Relaxed structures from a DFT study of a 3-layer stack of WS2 in AbA BcB CaC stacking; sites lettered from the bottom, anions in capitals

They can include metastable forms, forms that only their symmetry keeps from distorting, and reference structures, such as a clean host or a free molecule. Many lattices were held, and may come from another functional.

A free-standing sheet (6 S and 3 W atoms), relaxed in optB86b-vdW:
9
Lattice="2.7439 -1.5842 0 2.7439 1.5842 0 0 0 30" pbc="T T F"
S 0 0 7.191
W 1.829 0 8.77
S 0 0 10.351
S 1.829 0 13.42
W 3.659 0 15
S 1.829 0 16.58
S 3.659 0 19.65
W 0 0 21.229
S 3.659 0 22.809
